Relaxed structures: I41/a CaMoO4(101) on I41/a CaWO4(101)

1 cell of CaMoO4(101) on 1 of CaWO4(101), with [010] along [010]; the film is strained by +0.2% and −0.3% in the plane and +0.1% along its normal. The learned potential PET-MAD placed the film on the substrate, for up to three pairs of terminations. DFT then relaxed up to 6 Å on each side of the interface, with the rest of the substrate held and the rest of the film rigid, and the same atoms of each slab alone.

The interface (16 Ca, 8 Mo, 64 O and 8 W atoms), relaxed in r2SCAN+rVV10:
96
Lattice="5.2217 0 0 2.6108 6.2051 0 0 0 50.4" pbc="T T F"
O 6.751 5.567 6.721
Ca 2.673 1.134 7.141
O 3.264 3.325 7.151
O 5.958 2.44 7.64
W 2.572 4.766 7.91
O 3.961 5.862 8.249
O 3.99 0.955 8.973
W 5.245 2.209 9.238
O 6.939 4.371 9.459
O 4.38 3.603 9.96
O 1.319 1.637 10.335
Ca 5.219 5.795 10.402
O 3.966 1.261 11.638
Ca 2.609 3.281 11.561
O 3.429 5.5 12.042
O 6.04 4.721 12.403
W 5.222 0.712 12.773
O 1.26 1.944 13.104
O 3.962 3.133 13.626
W 5.222 4.364 13.957
O 4.403 0.355 14.327
O 4.404 5.781 14.688
Ca 2.611 1.811 15.141
O 6.481 3.821 15.111
Ca 2.611 5.463 16.326
O 3.962 3.452 16.356
O 0.818 1.492 16.779
O 3.429 0.713 17.14
W 5.222 2.909 17.51
O 6.481 4.141 17.841
O 3.962 5.33 18.363
W 2.611 0.356 18.694
O 4.404 2.552 19.064
O 1.793 1.773 19.425
O 6.478 6.019 19.844
Ca 2.61 4.004 19.881
Ca 5.222 1.447 21.066
O 3.96 5.64 21.099
O 6.031 3.682 21.514
O 3.42 2.892 21.875
W 5.218 5.095 22.249
O 3.873 0.11 22.577
O 1.357 1.303 23.109
W 2.617 2.531 23.433
O 4.409 4.731 23.801
O 1.8 3.941 24.17
O 3.884 1.991 24.572
Ca 2.611 6.178 24.622
O 1.358 1.603 25.846
Ca 5.225 3.617 25.803
O 6.019 5.858 26.24
O 3.408 5.045 26.613
Mo 2.616 1.058 26.98
O 3.885 2.258 27.305
O 6.579 3.482 27.845
Mo 2.621 4.689 28.166
O 1.823 0.701 28.527
O 7.046 6.092 28.908
Ca 5.231 2.131 29.348
O 3.888 4.15 29.289
Ca 5.232 5.776 30.528
O 6.582 3.757 30.578
O 3.421 1.81 30.965
O 0.813 1.008 31.338
Mo 2.62 3.216 31.706
O 3.885 4.428 32.026
O 6.581 5.647 32.569
Mo 5.235 0.654 32.889
O 1.821 2.862 33.257
O 4.434 2.06 33.63
O 1.275 0.112 34.022
Ca 5.233 4.302 34.075
Ca 2.623 1.742 35.258
O 6.58 5.931 35.311
O 3.421 3.984 35.703
O 6.034 3.182 36.076
Mo 2.62 5.39 36.444
O 1.274 0.397 36.764
O 3.971 1.616 37.307
Mo 5.235 2.828 37.627
O 7.043 5.035 37.995
O 4.434 4.234 38.368
O 1.27 2.279 38.745
Ca 2.628 0.254 38.833
Ca 2.632 3.942 39.986
O 3.914 1.887 40.076
O 3.45 6.144 40.424
O 6.111 5.336 40.943
Mo 5.222 1.331 41.148
O 1.262 2.566 41.405
O 3.884 3.873 42.146
Mo 5.277 4.947 42.485
O 4.531 1.091 42.739
O 2.004 0.176 43.25
Ca 2.575 2.376 43.229
O 6.316 4.142 43.656

The strained slab of I41/a CaMoO4(101) alone (8 Ca, 8 Mo and 32 O atoms), relaxed in r2SCAN+rVV10:
48
Lattice="5.2217 0 0 2.6108 6.2051 0 0 0 32" pbc="T T F"
O 1.537 1.87 7.017
Ca 5.277 3.644 7.426
O 5.848 5.842 7.444
O 3.318 4.934 7.939
Mo 2.574 1.078 8.198
O 3.966 2.159 8.528
O 6.581 3.452 9.259
Mo 2.624 4.686 9.524
O 1.743 0.695 9.74
O 7.008 6.085 10.238
O 3.931 4.132 10.601
Ca 5.218 2.082 10.684
Ca 5.224 5.768 11.836
O 6.586 3.75 11.918
O 3.418 1.792 12.299
O 0.81 0.99 12.672
Mo 2.617 3.198 13.041
O 3.882 4.41 13.36
O 6.578 5.629 13.904
Mo 5.232 0.636 14.223
O 1.818 2.844 14.591
O 4.431 2.042 14.965
O 1.272 0.094 15.356
Ca 5.23 4.283 15.409
Ca 2.619 1.724 16.592
O 6.577 5.913 16.645
O 3.418 3.965 17.037
O 6.031 3.163 17.41
Mo 2.617 5.371 17.778
O 1.271 0.378 18.098
O 3.967 1.597 18.642
Mo 5.232 2.809 18.961
O 7.04 5.017 19.329
O 4.431 4.215 19.703
O 1.267 2.26 20.079
Ca 2.625 0.236 20.168
Ca 2.629 3.924 21.32
O 3.91 1.868 21.41
O 3.446 6.125 21.758
O 6.107 5.318 22.277
Mo 5.219 1.312 22.482
O 1.259 2.548 22.739
O 3.881 3.854 23.48
Mo 5.274 4.928 23.819
O 4.528 1.072 24.073
O 2.001 0.158 24.584
Ca 2.572 2.358 24.563
O 6.312 4.124 24.99
